Relaxed structures from a DFT study of one Cu atom on free-standing monolayer 1H-WSe2 with a vacancy of one W and three of its Se neighbours (cut from the upper face)

They can include metastable forms and reference structures, such as a clean host or a free molecule. Learned potentials proposed many of the starting structures, and made any amorphous part.

A slab (CuSe51W26, net moment 1 μB), relaxed in r2SCAN+rVV10:
78
Lattice="14.8463 8.5715 0 -14.8463 8.5715 0 0 0 17" pbc="T T F"
Se -1.683 16.125 6.691
Se 9.839 7.621 6.809
Se 11.546 10.467 6.829
Se -3.336 13.275 6.815
Se 8.207 4.744 6.891
Se -1.656 4.753 6.858
Se 1.683 4.762 6.878
Se 4.931 4.761 6.931
Se -3.314 7.614 6.93
Se 0.001 7.627 6.921
Se 3.3 7.642 6.932
Se 6.579 7.642 6.921
Se -11.548 10.405 6.918
Se -8.27 10.466 6.943
Se -4.967 10.454 6.923
Se -1.644 10.486 6.906
Se 1.651 10.507 6.928
Se 8.248 10.508 6.934
Se 0.067 13.403 6.909
Se 3.279 13.421 6.946
Se -8.275 4.791 6.985
Se -4.961 4.756 6.951
Se -9.97 7.622 6.968
Se -6.627 7.612 6.961
Se 4.942 10.516 6.954
Se 0.105 1.583 7.27
W 11.559 8.495 8.386
W -1.743 14.345 8.403
W -1.608 2.847 8.451
W 1.697 2.912 8.535
W 9.901 5.72 8.501
Cu -0.417 16.707 8.521
W 4.929 2.861 8.601
W -9.949 5.75 8.646
W -6.598 5.717 8.633
W -3.277 5.696 8.588
W 0.004 5.678 8.555
W 3.284 5.729 8.597
W 6.591 5.727 8.576
W -8.282 8.571 8.621
W -4.958 8.568 8.607
W -1.659 8.582 8.577
W 1.648 8.593 8.59
W 4.944 8.592 8.603
W 8.267 8.575 8.563
W -6.605 11.429 8.584
W -3.305 11.441 8.559
W 6.603 11.441 8.622
W 9.949 11.396 8.577
W -0.014 11.466 8.568
W 3.278 11.48 8.606
W 1.669 14.364 8.639
W -11.59 8.583 8.652
Se 1.297 16.392 10.034
Se 11.749 10.317 10.147
Se -1.607 4.664 10.206
Se 8.272 4.791 10.214
Se -0.01 7.6 10.225
Se 6.624 7.632 10.245
Se 10.005 7.61 10.16
Se -4.94 10.5 10.249
Se -1.654 10.503 10.235
Se -3.282 13.423 10.171
Se -0.112 13.462 10.183
Se 3.219 1.942 10.271
Se -4.907 4.722 10.259
Se -8.261 4.774 10.294
Se 1.615 4.753 10.253
Se 4.948 4.779 10.255
Se -6.606 7.629 10.287
Se -3.287 7.605 10.254
Se 3.29 7.636 10.263
Se -9.962 7.671 10.309
Se -8.26 10.499 10.265
Se 1.615 10.514 10.251
Se 4.934 10.498 10.272
Se 8.298 10.462 10.253
Se 3.223 13.371 10.306

A slab (CuSe51W26, net moment 1 μB), relaxed in r2SCAN+rVV10:
78
Lattice="14.8463 8.5715 0 -14.8463 8.5715 0 0 0 17" pbc="T T F"
Se -1.643 4.807 6.742
Se 9.877 7.616 6.743
Se 0.083 1.781 6.825
Se -3.254 1.895 6.767
Se 4.943 4.744 6.847
Se 1.694 4.794 6.767
Se 0.019 7.669 6.832
Se -1.623 10.515 6.847
Se -6.617 13.316 6.833
Se -3.291 13.304 6.768
Se -1.478 16.209 6.839
Se -8.252 4.78 6.927
Se -4.941 4.751 6.873
Se -9.966 7.592 6.899
Se -6.614 7.61 6.893
Se -3.3 7.631 6.855
Se 3.32 7.648 6.859
Se 6.602 7.639 6.855
Se -11.574 10.365 6.88
Se -8.268 10.454 6.864
Se -4.949 10.469 6.859
Se 1.672 10.53 6.864
Se 4.963 10.519 6.893
Se 8.275 10.5 6.874
Se 0.097 13.437 6.88
Se 3.302 13.431 6.899
Cu -14.504 8.41 8.155
W -1.53 2.92 8.338
W 11.566 8.461 8.34
W 1.57 2.928 8.39
W 0.019 5.709 8.447
W -4.92 14.297 8.449
W -1.736 14.341 8.392
W -4.863 2.824 8.503
W 4.928 2.848 8.517
W -3.255 5.697 8.501
W 3.291 5.714 8.504
W 6.594 5.719 8.503
W -4.942 8.574 8.534
W -1.642 8.598 8.503
W 1.666 8.606 8.515
W 4.964 8.589 8.534
W 8.299 8.567 8.501
W -6.606 11.421 8.516
W -3.289 11.46 8.505
W 0.011 11.475 8.518
W -9.914 5.74 8.596
W -6.57 5.711 8.563
W -11.59 8.49 8.602
W -8.277 8.568 8.552
W 6.63 11.43 8.564
W 3.301 11.48 8.552
W 1.712 14.388 8.603
Se -3.003 1.751 10.038
Se 3.148 1.938 10.138
Se -1.563 4.69 10.122
Se 1.596 4.732 10.144
Se 8.274 4.784 10.143
Se 0.008 7.609 10.142
Se 10.016 7.605 10.123
Se -13.446 7.779 10.105
Se -3.287 13.418 10.146
Se -0.09 13.471 10.14
Se -4.871 4.718 10.186
Se -8.22 4.762 10.236
Se 4.94 4.761 10.173
Se -6.588 7.63 10.212
Se -3.268 7.606 10.173
Se 3.299 7.619 10.181
Se 6.639 7.623 10.173
Se -8.27 10.493 10.194
Se -4.935 10.5 10.181
Se -1.639 10.508 10.173
Se 1.638 10.511 10.194
Se 4.959 10.486 10.212
Se 8.339 10.455 10.186
Se -9.926 7.661 10.258
Se 3.263 13.361 10.258

A slab (CuSe51W26, net moment 1 μB), relaxed in r2SCAN+rVV10:
78
Lattice="14.8463 8.5715 0 -14.8463 8.5715 0 0 0 17" pbc="T T F"
Se 0.07 1.925 6.688
Se -3.252 1.881 6.818
Se -1.648 4.811 6.78
Se 1.706 4.799 6.8
Se 9.891 7.602 6.813
Se -3.281 13.293 6.839
Se -4.944 4.731 6.921
Se 4.954 4.733 6.89
Se -9.964 7.576 6.941
Se -6.612 7.592 6.943
Se -3.302 7.616 6.904
Se 3.327 7.64 6.905
Se 6.607 7.625 6.912
Se 0.022 7.663 6.874
Se -11.56 10.352 6.914
Se -8.26 10.44 6.913
Se -4.947 10.453 6.915
Se -1.627 10.497 6.906
Se 1.672 10.513 6.922
Se 4.963 10.505 6.948
Se 8.274 10.48 6.931
Se -6.603 13.306 6.895
Se 0.099 13.41 6.937
Se 3.305 13.411 6.949
Se -8.253 4.764 6.979
Se -1.355 16.247 7.131
Cu 0.32 0.386 8.371
W -1.521 2.902 8.359
W 1.561 2.902 8.403
W 11.562 8.46 8.416
W -3.257 5.679 8.544
W 0.024 5.7 8.48
W 3.301 5.704 8.543
W -4.91 14.284 8.521
W -1.72 14.264 8.49
W -4.861 2.807 8.556
W -9.914 5.73 8.646
W -6.569 5.693 8.613
W 6.596 5.704 8.556
W -11.591 8.47 8.642
W 8.298 8.55 8.565
W -8.276 8.55 8.599
W -4.943 8.554 8.586
W -1.64 8.575 8.554
W 1.67 8.585 8.565
W 4.965 8.575 8.588
W -9.914 11.409 8.559
W -6.602 11.404 8.571
W -3.293 11.436 8.571
W 6.63 11.415 8.619
W 0.01 11.45 8.58
W 3.303 11.466 8.607
W 1.708 14.352 8.654
Se -2.998 1.759 10.092
Se -13.508 7.804 10.082
Se 3.15 1.925 10.166
Se -4.869 4.703 10.236
Se -1.551 4.666 10.15
Se 1.599 4.7 10.163
Se 4.939 4.743 10.22
Se -3.267 7.582 10.223
Se 0.012 7.584 10.19
Se 3.301 7.597 10.231
Se 6.635 7.605 10.231
Se 10.009 7.598 10.194
Se 8.338 10.443 10.242
Se -8.274 10.477 10.24
Se -4.941 10.472 10.24
Se -1.64 10.476 10.233
Se 1.643 10.485 10.248
Se -6.575 13.338 10.201
Se -3.301 13.375 10.229
Se -0.072 13.427 10.219
Se -8.221 4.751 10.287
Se -6.591 7.611 10.262
Se -9.934 7.654 10.304
Se 4.959 10.472 10.268
Se 3.263 13.355 10.312

A slab (CuSe51W26, net moment 1 μB), relaxed in r2SCAN+rVV10:
78
Lattice="14.8463 8.5715 0 -14.8463 8.5715 0 0 0 17" pbc="T T F"
Cu -1.498 0.873 6.148
Se -3.296 1.902 7.342
Se -1.657 4.8 7.377
Se 1.689 4.799 7.393
Se 9.86 7.605 7.377
Se -3.312 13.281 7.392
Se 4.941 4.743 7.474
Se -8.263 4.771 7.533
Se -4.96 4.754 7.496
Se -9.939 7.592 7.494
Se -6.612 7.602 7.503
Se -3.31 7.622 7.476
Se 0.008 7.649 7.463
Se 3.313 7.641 7.48
Se 6.59 7.626 7.476
Se -11.556 10.388 7.47
Se -8.264 10.454 7.484
Se -4.961 10.453 7.479
Se -1.637 10.492 7.474
Se 1.661 10.5 7.484
Se 4.957 10.496 7.503
Se 8.249 10.49 7.496
Se -6.621 13.311 7.462
Se 0.071 13.385 7.469
Se 3.302 13.383 7.494
Se 0.082 1.698 7.716
Se -1.434 16.221 7.708
W -1.615 2.916 8.981
W 1.653 2.954 9.037
W 11.513 8.511 8.98
W -1.733 14.236 9.035
W -4.898 2.828 9.128
W -3.274 5.701 9.129
W 0.011 5.697 9.083
W 3.288 5.721 9.132
W 6.59 5.714 9.13
W -1.654 8.579 9.13
W 1.658 8.588 9.14
W 8.272 8.556 9.128
W -9.919 11.409 9.139
W -6.608 11.413 9.14
W -3.311 11.435 9.131
W 0.006 11.457 9.138
W -4.929 14.285 9.082
W -9.932 5.734 9.188
W -6.59 5.708 9.177
W -11.557 8.525 9.184
W -8.266 8.558 9.159
W -4.953 8.561 9.156
W 4.956 8.58 9.156
W 6.608 11.424 9.177
W 3.301 11.451 9.159
W 1.683 14.318 9.183
Se -13.661 7.887 10.185
Se -3.068 1.77 10.691
Se 3.171 1.92 10.778
Se -4.903 4.719 10.807
Se -1.593 4.694 10.751
Se -8.25 4.763 10.842
Se 1.611 4.752 10.782
Se 4.939 4.752 10.796
Se 8.265 4.773 10.773
Se -6.6 7.617 10.833
Se -3.284 7.601 10.804
Se -0.001 7.599 10.773
Se 3.297 7.618 10.809
Se 6.622 7.615 10.804
Se 9.984 7.603 10.751
Se -8.27 10.48 10.811
Se -4.949 10.479 10.809
Se -1.646 10.49 10.795
Se 1.635 10.494 10.811
Se 4.949 10.479 10.833
Se 8.308 10.458 10.807
Se -3.309 13.373 10.78
Se -0.079 13.437 10.777
Se -9.943 7.657 10.852
Se 3.243 13.354 10.852

A slab (CuSe51W26, net moment 1 μB), relaxed in r2SCAN+rVV10:
78
Lattice="14.8463 8.5715 0 -14.8463 8.5715 0 0 0 17" pbc="T T F"
Se -1.645 16.128 6.689
Se -3.267 1.886 6.818
Se -1.65 4.786 6.813
Se 1.682 4.775 6.839
Se 9.844 7.603 6.78
Se -3.315 13.275 6.801
Se -4.951 4.747 6.931
Se 4.93 4.742 6.906
Se -9.974 7.585 6.949
Se -6.628 7.602 6.948
Se -3.311 7.619 6.911
Se 0.009 7.646 6.896
Se 3.309 7.639 6.915
Se 6.588 7.632 6.904
Se -11.576 10.362 6.936
Se -8.28 10.448 6.922
Se -4.965 10.451 6.905
Se -1.634 10.496 6.89
Se 1.664 10.514 6.913
Se 4.954 10.511 6.942
Se 8.265 10.497 6.921
Se -6.637 13.302 6.875
Se 0.09 13.415 6.914
Se 3.292 13.421 6.94
Se -8.263 4.775 6.978
Se 0.087 1.629 7.134
W -1.557 2.91 8.417
W 11.56 8.447 8.359
W -1.744 14.348 8.404
Cu -0.187 16.682 8.372
W 1.623 2.938 8.49
W 0.009 5.69 8.522
W 8.288 8.562 8.545
W -3.301 11.442 8.544
W -4.937 14.282 8.481
W -4.873 2.816 8.555
W 4.923 2.847 8.58
W -6.583 5.704 8.619
W -3.267 5.692 8.565
W 3.284 5.715 8.571
W 6.588 5.714 8.555
W -8.29 8.559 8.607
W -4.956 8.565 8.588
W -1.654 8.588 8.557
W 1.658 8.597 8.571
W 4.955 8.584 8.586
W -6.612 11.413 8.565
W 6.62 11.424 8.613
W -0.002 11.462 8.559
W 3.292 11.473 8.599
W 4.915 14.302 8.645
W 1.704 14.384 8.64
W -11.588 8.498 8.654
Se 11.812 10.298 10.092
Se 1.322 16.376 10.081
Se 3.171 1.929 10.219
Se -4.887 4.71 10.242
Se -1.587 4.686 10.194
Se 1.601 4.752 10.229
Se 4.942 4.763 10.233
Se 8.272 4.778 10.19
Se -3.281 7.604 10.231
Se -0.003 7.606 10.201
Se 3.295 7.624 10.24
Se 6.635 7.619 10.224
Se 10.018 7.592 10.151
Se 8.327 10.446 10.236
Se -8.271 10.487 10.248
Se -4.941 10.495 10.231
Se -1.65 10.503 10.22
Se 1.625 10.508 10.24
Se -3.283 13.417 10.163
Se -0.103 13.462 10.166
Se -8.237 4.754 10.287
Se -9.945 7.649 10.311
Se -6.601 7.622 10.268
Se 4.949 10.483 10.262
Se 3.239 13.357 10.304

A slab (CuSe51W26, net moment 1 μB), relaxed in r2SCAN+rVV10:
78
Lattice="14.8463 8.5715 0 -14.8463 8.5715 0 0 0 17" pbc="T T F"
Se 13.001 7.505 6.601
Se 3.307 1.91 6.948
Se 9.799 7.601 6.913
Se 11.546 10.473 6.926
Se -3.364 13.258 6.913
Se -0.003 13.334 6.925
Se 8.19 4.729 7.028
Se -1.663 4.826 6.955
Se 1.672 4.83 6.952
Se -9.827 7.605 6.952
Se -1.636 10.488 7.044
Se 8.265 10.482 7.045
Se 3.348 13.29 6.956
Se -0.003 1.765 7.14
Se -8.206 4.746 7.059
Se 4.936 4.748 7.061
Se -4.929 4.753 7.061
Se -6.575 7.612 7.073
Se -3.296 7.638 7.073
Se 3.305 7.643 7.073
Se 6.574 7.615 7.062
Se 0.008 7.663 7.059
Se -8.266 10.472 7.061
Se -4.965 10.457 7.061
Se 1.652 10.498 7.061
Se 4.967 10.469 7.074
Se 1.524 16.259 7.146
Cu 14.326 8.28 8.401
W 11.574 8.45 8.44
W -1.741 14.37 8.44
W -1.593 2.925 8.535
W 1.619 2.936 8.537
W -11.493 8.506 8.537
W 1.736 14.299 8.536
W 9.897 5.714 8.612
W 4.894 2.825 8.699
W -9.907 5.728 8.669
W -6.569 5.706 8.732
W -3.265 5.707 8.716
W 0.007 5.699 8.668
W 3.276 5.712 8.716
W 6.584 5.706 8.722
W -8.262 8.552 8.716
W -4.944 8.575 8.745
W -1.645 8.601 8.727
W 1.657 8.601 8.732
W 4.954 8.574 8.746
W 8.268 8.565 8.688
W -6.613 11.42 8.721
W -3.295 11.45 8.687
W 6.625 11.418 8.728
W 9.96 11.388 8.682
W -0.004 11.503 8.681
W 3.31 11.462 8.716
Se 11.794 10.298 10.207
Se -0.032 13.636 10.208
Se 3.048 1.76 10.265
Se -1.588 4.683 10.335
Se 1.605 4.697 10.338
Se -9.975 7.612 10.338
Se 10.037 7.611 10.259
Se 3.262 13.425 10.335
Se -3.236 13.458 10.258
Se -4.896 4.709 10.375
Se 4.915 4.725 10.376
Se -8.258 4.772 10.366
Se 8.281 4.781 10.35
Se -6.606 7.615 10.399
Se -3.278 7.612 10.395
Se 0.004 7.606 10.366
Se 3.292 7.614 10.399
Se 6.634 7.616 10.387
Se -8.296 10.466 10.376
Se -4.933 10.509 10.386
Se -1.632 10.548 10.369
Se 1.63 10.548 10.375
Se 4.953 10.498 10.396
Se 8.319 10.456 10.37
